Relaxed surfaces of SF8 (R-3)

Miller indices refer to the conventional cell with roughly a = 7.0 Å, c = 8.3 Å. A slab's termination, or an adsorbate's site, needn't be the most stable one. Unless it was free, the lattice is the bulk crystal's, which may come from another functional.

A (21-31) slab (40 F and 5 S atoms), relaxed in r2SCAN+rVV10 with the first 18 atoms held:
45
Lattice="4.873 0 0 -0.4249 10.7606 0 0 0 24.6979" pbc="T T F"
F 1.502 8.598 10.815
F 3.296 7.284 10.903
F 3.915 10.015 10.91
F 1.259 6.392 10.988
F 2.906 3.973 11.208
F 0.25 0.349 11.286
F 0.868 3.081 11.294
F 2.663 1.767 11.381
S 2.153 3.01 12.2
F 1.643 4.254 13.019
F 3.438 2.94 13.107
F 4.057 5.671 13.114
F 1.401 2.048 13.192
F 2.623 10.39 13.412
F -0.033 6.766 13.49
F 0.585 9.497 13.498
F 2.38 8.184 13.585
S 1.87 9.427 14.404
F 0.572 0.921 6.831
F 2.01 10.462 6.801
F 2.555 1.913 7.02
S 1.811 0.755 7.788
F 3.944 3.702 8.409
F 0.64 10.36 8.552
F 3.051 0.592 8.743
F 1.191 1.811 8.774
F 0.049 4.528 8.969
F 2.766 8.317 9.004
F 0.728 7.427 9.089
F 2.519 6.111 9.176
S 2.011 7.354 9.996
F 1.362 10.67 15.224
F 3.153 9.355 15.312
F 1.115 8.464 15.394
F 4.251 1.483 15.479
F 3.053 4.173 15.69
F 1.182 5.377 15.663
F 3.162 6.393 15.766
F 0.362 2.311 16.028
S 2.434 5.287 16.612
F 1.709 4.176 17.463
F 1.813 6.398 17.536
F 3.686 5.196 17.565
F 4.294 8.209 17.765
F -0.181 9.547 17.773

A (14-50) slab (64 F and 8 S atoms), relaxed in r2SCAN+rVV10 with the first 36 atoms held:
72
Lattice="8.1914 0 0 2.7305 10.6789 0 0 0 25.1245" pbc="T T F"
F 5.004 2.976 10.345
F 3.187 1.692 10.398
F 3.187 10.437 10.528
F 5.004 7.869 10.633
S 4.096 9.153 10.581
F 7.493 9.153 10.581
F 8.89 9.153 10.581
F 8.648 4.652 10.816
F 2.274 5.936 10.763
F 3.187 8.557 11.719
F 5.004 9.841 11.666
F 8.648 6.623 11.849
S 1.365 5.339 11.902
F 4.762 5.339 11.902
F 6.16 5.339 11.902
F 2.274 4.055 11.954
F 5.917 0.838 12.137
F 7.735 2.122 12.085
F 8.648 4.743 13.04
F 2.274 6.027 12.988
F 2.032 1.526 13.223
F 3.429 1.526 13.223
S 6.826 1.526 13.223
F 5.917 2.81 13.171
F 7.735 0.241 13.275
F 7.735 8.987 13.406
F 5.917 7.703 13.458
F 7.735 2.213 14.309
F 5.917 0.929 14.361
F 3.429 8.391 14.544
S 6.826 8.391 14.544
F 10.223 8.391 14.544
F 5.917 9.675 14.492
F 7.735 7.106 14.596
F 5.004 5.173 14.727
F 3.187 3.889 14.779
F 7.62 6.58 6.767
F 5.716 5.436 6.881
F 3.27 6.02 7.577
S 6.695 6.08 7.935
F 5.883 7.426 7.866
F 7.506 4.735 8.006
F 1.953 6.267 7.977
F 4.988 2.904 8.12
F 3.178 1.616 8.174
F 7.674 6.726 8.988
F 7.485 1.923 9.142
F 0.629 2.336 9.145
F 5.767 5.581 9.102
F 3.177 3.581 9.222
F 5.002 1.014 9.296
S 4.089 2.297 9.26
F 5.004 9.751 9.442
F 3.189 8.466 9.494
F 7.733 9.078 15.631
F 5.917 7.793 15.682
F 3.19 5.851 15.828
F 5.015 3.284 15.903
S 4.102 4.568 15.865
F 2.424 1.284 16.022
F 7.563 4.529 15.98
F 8.898 4.942 15.983
F 0.518 0.139 16.137
F 3.203 3.961 17.004
F 5.013 5.249 16.951
F 6.238 0.598 17.148
F 0.685 2.13 17.119
S 1.497 0.785 17.189
F 5.039 10.118 17.258
F 4.922 0.845 17.548
F 2.475 1.429 18.243
F 0.572 0.285 18.358

A (3-1-21) slab (40 F and 5 S atoms), relaxed in r2SCAN+rVV10 with the first 17 atoms held:
45
Lattice="4.873 0 0 0.4249 10.7606 0 0 0 25.1641" pbc="T T F"
F 1.927 1.922 10.496
F 1.152 3.908 11.136
F 1.825 7.9 11.208
F 4.34 0.745 11.292
F 0.675 10.411 11.668
F 3.189 3.257 11.752
F 3.863 7.249 11.824
F 3.088 9.235 12.464
S 2.578 7.75 12.582
F 2.068 6.266 12.7
F 1.293 8.252 13.34
F 1.542 1.483 13.412
F 4.482 5.089 13.496
F 0.391 3.995 13.872
F 3.58 0.832 14.028
F 3.331 7.601 13.956
F 2.805 2.818 14.668
F 1.758 10.09 6.731
F 3.747 9.373 7.424
F 2.652 0.677 7.915
S 2.481 9.996 8.125
F 1.89 8.551 8.334
F 1.215 10.617 8.822
F 4.301 7.048 8.947
F 1.683 3.554 9.004
F 0.458 6.185 9.329
F 3.205 9.899 9.519
F 3.721 2.906 9.619
F 2.943 4.891 10.258
S 2.435 3.406 10.378
S 2.296 1.333 14.786
F 2.212 10.609 14.905
F 1.01 1.836 15.543
F 1.993 5.546 15.675
F 4.723 9.301 15.871
F 3.046 1.185 16.161
F 0.89 8.439 16.231
F 4.035 4.942 16.323
F 3.264 6.973 16.816
S 2.757 5.501 17.05
F 2.247 4.028 17.286
F 1.478 6.058 17.78
F 4.617 2.651 18.114
F 0.792 1.79 18.449
F 3.52 5.455 18.425

A (10-11) slab (24 F and 3 S atoms), relaxed in r2SCAN+rVV10 with the first 9 atoms held:
27
Lattice="4.873 0 0 -0.1416 4.871 0 0 0 27.4804" pbc="T T F"
F 4.057 4.176 11.669
F 0.108 0.111 12.499
F 2.522 1.333 13.225
F 0.727 2.544 13.742
F 2.764 3.378 14.069
S 2.012 2.071 14.518
F 1.259 0.764 14.968
F 3.296 1.598 15.295
F 1.502 2.809 15.812
F 4.176 4.33 6.732
F 0.441 0.283 7.262
F 2.645 1.524 8.319
F 0.863 2.747 8.854
F 2.909 3.54 9.224
S 2.132 2.233 9.63
F 1.357 0.925 10.034
F 3.403 1.72 10.403
F 1.622 2.942 10.938
F 3.895 4.027 16.57
F 4.701 4.851 17.359
F 2.393 1.199 18.137
F 0.608 2.431 18.631
F 2.652 3.223 19.027
S 1.865 1.923 19.431
F 1.078 0.62 19.836
F 3.121 1.409 20.23
F 1.334 2.644 20.724

A (01-12) slab (32 F and 4 S atoms), relaxed in r2SCAN+rVV10 with the first 16 atoms held:
36
Lattice="4.873 0 0 0 6.991 0 0 0 26.6612" pbc="T T F"
F 1.259 5.74 11.047
F 4.057 3.495 11.056
F 0.727 0.88 11.406
S 2.012 0 11.634
F 3.296 6.111 11.862
F 2.764 1.251 12.222
F 4.84 3.495 12.213
F 1.502 6.62 13.077
F 2.38 3.866 13.585
F 3.915 0 14.448
F 1.117 2.244 14.439
F 0.585 4.376 14.799
S 1.87 3.495 15.027
F 3.155 2.615 15.255
F 4.698 0 15.605
F 2.623 4.747 15.615
F 2.905 3.901 6.805
F 1.565 2.27 7.514
F 4.323 6.962 7.486
F 1.008 4.398 7.86
S 2.264 3.508 8.188
F 3.521 2.618 8.517
F 0.09 0.034 8.725
F 2.966 4.746 8.862
F 1.625 3.118 9.573
F 2.522 0.371 10.193
F 1.359 3.124 16.468
F 2.256 0.378 17.089
F 0.916 5.74 17.799
F 3.791 3.461 17.936
F 0.361 0.877 18.144
S 1.618 6.978 18.474
F 2.873 6.088 18.801
F 2.317 1.225 19.147
F 4.432 3.525 19.176
F 0.977 6.585 19.856

A (02-21) slab (32 F and 4 S atoms), relaxed in r2SCAN+rVV10 with the first 14 atoms held:
36
Lattice="6.7906 0 0 -3.192 5.9936 0 0 0 25.2495" pbc="T T F"
F 3.85 0.739 10.738
F 1.832 1.518 11.262
S 3.294 2.1 11.301
F 4.756 2.681 11.341
F 2.738 3.46 11.865
F 6.026 0.459 12.479
F -0.276 4.675 12.672
F 3.468 1.562 12.771
F -2.833 5.778 12.963
F 0.454 2.778 13.577
F -1.564 3.557 14.102
S -0.102 4.138 14.141
F 1.36 4.72 14.18
F -0.658 5.499 14.704
F 2.604 2.527 6.764
F -0.192 0.636 6.951
F 3.711 1.763 7.14
F 4.1 4.738 7.901
F 2.04 5.491 8.286
S 6.68 0.097 8.428
F 1.337 0.696 8.565
F -0.721 1.449 8.953
F -0.492 4.296 9.345
F 3.122 2.636 9.833
F 3.568 5.553 9.903
F 0.557 3.802 10.126
F 2.913 2.337 15.26
F 5.673 1.002 15.493
F 0.071 3.604 15.61
F 3.495 5.062 15.92
F 0.836 0.975 16.562
F 3.238 2.354 16.618
S 6.228 0.296 16.787
F 1.633 5.611 17.014
F 5.773 1.527 17.656
F 3.586 5.58 18.08

A (11-23) slab (40 F and 5 S atoms), relaxed in r2SCAN+rVV10 with the first 18 atoms held:
45
Lattice="4.873 0 0 0.1416 11.0215 0 0 0 25.0915" pbc="T T F"
F 4.057 0.371 10.735
F 2.522 4.316 11.104
F 2.906 8.898 11.154
F 1.259 2.51 11.417
F 1.643 7.092 11.468
F 4.84 0.015 11.836
F 3.296 2.612 12.307
S 2.012 3.519 12.361
F 0.727 4.427 12.415
F 4.057 7.023 12.887
F 2.764 4.528 13.306
F 2.522 10.967 13.255
F 1.502 2.722 13.619
F 1.259 9.161 13.569
F 4.84 6.667 13.988
F 3.296 9.263 14.459
S 2.012 10.171 14.513
F 0.585 0.057 14.567
F 2.79 2.013 6.811
F 1.477 0.235 7.081
F 3.485 0.292 8.038
S 2.219 1.228 8.049
F 0.954 2.164 8.061
F 4.302 4.757 8.426
F 2.963 2.22 9.019
F 2.741 8.636 8.951
F 1.651 0.444 9.29
F 1.473 6.832 9.262
F 4.913 4.383 9.625
F 3.479 6.961 10.217
S 2.189 7.865 10.208
F 0.901 8.768 10.2
F 3.966 2.7 15.139
F 2.397 6.571 15.408
F 2.621 0.161 15.458
F 1.114 4.793 15.784
F 1.502 9.376 15.771
F 4.542 2.263 16.335
F 0.545 6.773 16.625
S 1.828 5.863 16.693
F 3.108 4.952 16.761
F 3.998 9.824 17.377
F 2.539 6.936 17.599
F 1.255 5.155 17.976
F 4.786 9.11 18.285

A (2-1-13) slab (40 F and 5 S atoms), relaxed in r2SCAN+rVV10 with the first 18 atoms held:
45
Lattice="4.873 0 0 -0.1416 11.0215 0 0 0 25.3198" pbc="T T F"
F 2.764 4.504 10.612
F 3.296 2.365 10.926
F 3.915 10.65 10.963
F 2.38 7.411 11.104
F 1.502 3.223 11.924
F 0.585 8.27 12.102
F 4.698 11.006 12.064
F 1.117 6.131 12.415
S 1.87 7.502 12.59
F 2.623 8.874 12.764
F 3.915 3.998 13.115
F 3.155 6.735 13.078
F 2.38 0.76 13.255
F 1.36 7.593 14.076
F 4.698 4.355 14.216
F 0.585 1.618 14.254
F 0.976 10.501 14.567
S 1.87 0.851 14.742
F 2.703 9.694 6.796
F 0.851 10.549 7.69
F 1.366 8.408 8.025
S 2.105 9.778 8.248
F 2.988 0.128 8.471
F 4.188 6.197 8.655
F 3.36 9.011 8.809
F 2.526 3.044 8.951
F 1.509 9.864 9.703
F -0.076 6.652 9.827
F 0.729 3.9 9.948
F 1.26 1.762 10.26
S 2.012 3.132 10.436
F 2.62 2.221 14.919
F 3.152 0.083 15.231
F 3.837 8.372 15.336
F 2.253 5.163 15.459
F 1.354 0.939 16.228
F 0.391 5.987 16.356
F 4.426 8.822 16.521
F 0.955 3.864 16.718
S 1.668 5.255 16.917
F 2.375 6.645 17.117
F 2.943 4.522 17.475
F 3.992 1.701 17.624
F 1.079 5.343 18.373
F 2.94 1.816 18.536

A (12-32) slab (48 F and 6 S atoms), relaxed in r2SCAN+rVV10 with the first 22 atoms held:
54
Lattice="6.7906 0 0 -0.2033 8.5193 0 0 0 26.2928" pbc="T T F"
F 1.425 6.909 10.731
F 5.726 4.671 10.795
F 3.443 6.374 11.502
F 6.108 2.627 11.589
F 0.954 4.135 11.567
F 5.619 8.11 11.807
S 6.282 4.088 12.148
F 0.155 0.066 12.488
F 4.82 4.04 12.728
F 6.457 5.549 12.706
F 2.331 1.802 12.793
F 0.048 3.505 13.5
F 4.349 1.267 13.564
F 2.51 8.278 13.587
F 2.224 5.242 13.804
S 2.887 1.22 14.145
F 3.347 5.717 14.486
F 1.425 1.172 14.726
F 3.061 2.681 14.703
F 5.523 7.453 14.791
F 3.443 0.637 15.497
F 0.751 6.918 15.562
F 5.938 1.884 6.793
F 1.155 1.373 7.605
F 6.127 8.36 7.584
F 5.782 5.343 7.694
S 6.469 1.3 8.154
F 0.218 5.59 8.316
F 4.996 1.232 8.7
F 6.613 2.76 8.723
F 2.339 7.565 8.806
F 0.213 0.718 9.514
F 2.577 2.566 9.532
F 2.72 5.514 9.577
F 4.354 7.026 9.583
S 2.888 6.969 10.155
F 3.503 2.925 10.515
F 3.054 8.426 10.728
F 5.913 5.401 15.565
F 5.666 2.382 15.777
S 6.078 6.857 16.138
F 4.613 6.8 16.71
F 6.246 8.313 16.716
F 6.593 2.741 16.76
F 2.166 4.59 16.779
F 6.628 6.262 17.487
F 2.557 2.547 17.569
F 4.173 4.076 17.593
F 1.958 8.237 17.976
S 2.7 4.007 18.139
F 3.184 8.484 18.598
F 1.224 3.935 18.687
F 2.839 5.467 18.709
F 3.232 3.424 19.499

A (3-2-12) slab (48 F and 6 S atoms), relaxed in r2SCAN+rVV10 with the first 20 atoms held:
54
Lattice="6.7906 0 0 0.2033 8.5193 0 0 0 26.7167" pbc="T T F"
F 6.312 4.448 10.795
F 3.265 1.546 11.926
F 5.822 0.409 12.019
F 1.157 4.993 12.203
F 0.251 2.961 12.282
S 6.486 4.431 12.36
F 5.93 5.902 12.437
F 5.024 3.87 12.516
F 0.359 8.454 12.7
F 2.916 7.317 12.793
F 6.66 4.415 13.924
F 2.427 3.277 14.016
F 4.552 7.861 14.2
F 3.646 5.829 14.279
F 2.331 0.251 14.435
S 3.09 7.3 14.357
F 1.628 6.739 14.514
F 3.551 2.803 14.698
F 6.108 1.666 14.791
F 3.265 7.283 15.921
F 6.563 7.285 6.782
F 5.943 3.295 7.987
F 1.382 7.906 8.186
F 0.586 5.83 8.257
S 6.741 7.27 8.345
F 5.908 0.19 8.433
F 0.41 2.875 8.425
F 5.314 6.63 8.501
F 2.93 1.642 8.797
F 2.734 5.831 9.773
F 6.922 7.252 9.908
F 4.585 2.078 10.218
F 3.573 0.095 10.265
S 3.095 1.592 10.362
F 1.606 1.106 10.506
F 2.616 3.088 10.458
F 3.768 5.703 10.705
F 5.808 6.028 16.011
F 0.976 2.105 16.211
F 6.757 0.124 16.259
S 6.278 1.62 16.354
F 4.788 1.134 16.498
F 5.8 3.117 16.451
F 2.654 4.48 16.809
F 6.842 5.901 16.943
F 6.442 1.57 17.92
F 4.262 5.101 18.216
F 2.172 0.337 18.292
F 3.465 3.022 18.283
S 2.835 4.461 18.372
F 1.404 3.825 18.531
F 2.199 5.901 18.46
F 3.633 8.437 18.73
F 3.013 4.446 19.934

A (0001) slab (32 F and 4 S atoms), relaxed in r2SCAN+rVV10 with the first 14 atoms held:
36
Lattice="6.991 0 0 3.4955 6.0543 0 0 0 24.7639" pbc="T T F"
S 6.991 4.036 10.439
F 0 0 11.106
F 7.362 2.806 11.348
F 5.74 4.33 11.348
F 7.871 4.973 11.348
F 2.615 1.082 12.261
F 4.747 1.724 12.261
F 3.125 3.249 12.261
F 0 0 12.503
S 3.495 2.018 13.17
F 6.991 4.036 13.836
F 3.866 0.788 14.078
F 2.244 2.312 14.078
F 4.376 2.955 14.078
F 6.628 1.233 6.888
F 9.6 5.124 6.888
F 4.745 5.752 6.888
S 0 0 7.795
F 3.495 2.018 8.247
F 5.743 0.303 8.704
F 0.887 0.929 8.704
F 3.857 4.822 8.704
F 6.111 3.1 9.531
F 8.242 3.742 9.531
F 6.621 5.266 9.531
F 3.495 2.018 9.644
F 6.563 1.211 14.971
F 9.652 5.078 14.971
F 4.758 5.82 14.971
F 6.991 4.036 15.234
S 0 0 15.881
F 3.495 2.018 16.575
F 5.727 0.23 16.787
F 0.831 0.98 16.787
F 3.928 4.845 16.787
F 3.495 2.018 17.971

A (10-11) slab (48 F and 6 S atoms), relaxed in r2SCAN+rVV10 with the first 22 atoms held:
54
Lattice="4.873 0 0 0.2833 9.742 0 0 0 29.0369" pbc="T T F"
F 4.198 0.695 11.669
F 4.34 5.566 11.669
F 0.25 4.76 12.499
F 0.391 9.631 12.499
F 1.401 2.312 13.225
F 1.542 7.183 13.225
F 2.663 4.07 13.742
F 2.805 8.941 13.742
F 3.438 2.01 14.069
F 3.58 6.881 14.069
S 2.153 2.8 14.518
S 2.295 7.671 14.518
F 0.868 3.59 14.968
F 1.01 8.461 14.968
F 1.643 1.53 15.295
F 1.785 6.401 15.295
F 2.906 3.288 15.812
F 3.048 8.159 15.812
F 4.057 0.84 16.538
F 4.198 5.711 16.538
F 4.84 0.034 17.368
F 4.981 4.905 17.368
F 4.18 5.269 6.739
F 0.319 4.705 7.521
F 1.808 7.092 8.27
F 1.462 2.066 8.395
F 2.669 3.895 8.787
F 3.112 8.794 8.87
F 3.537 1.882 9.174
F 3.768 6.701 9.249
S 2.237 2.64 9.637
S 2.492 7.551 9.61
F 1.217 8.399 9.972
F 0.941 3.402 10.098
F 1.876 6.307 10.353
F 1.807 1.387 10.485
F 3.015 3.213 10.879
F 3.179 8.009 10.95
F 1.411 7.333 18.086
F 1.292 2.387 18.158
F 2.499 4.213 18.552
F 2.714 9.035 18.684
F 3.366 2.198 18.939
F 3.373 6.943 19.065
S 2.069 2.96 19.4
S 2.098 7.791 19.427
F 0.822 8.641 19.788
F 0.77 3.718 19.863
F 1.478 6.548 20.167
F 1.637 1.705 20.25
F 2.844 3.534 20.642
F 2.782 8.25 20.766
F 3.988 0.895 21.516
F 0.126 0.332 22.298
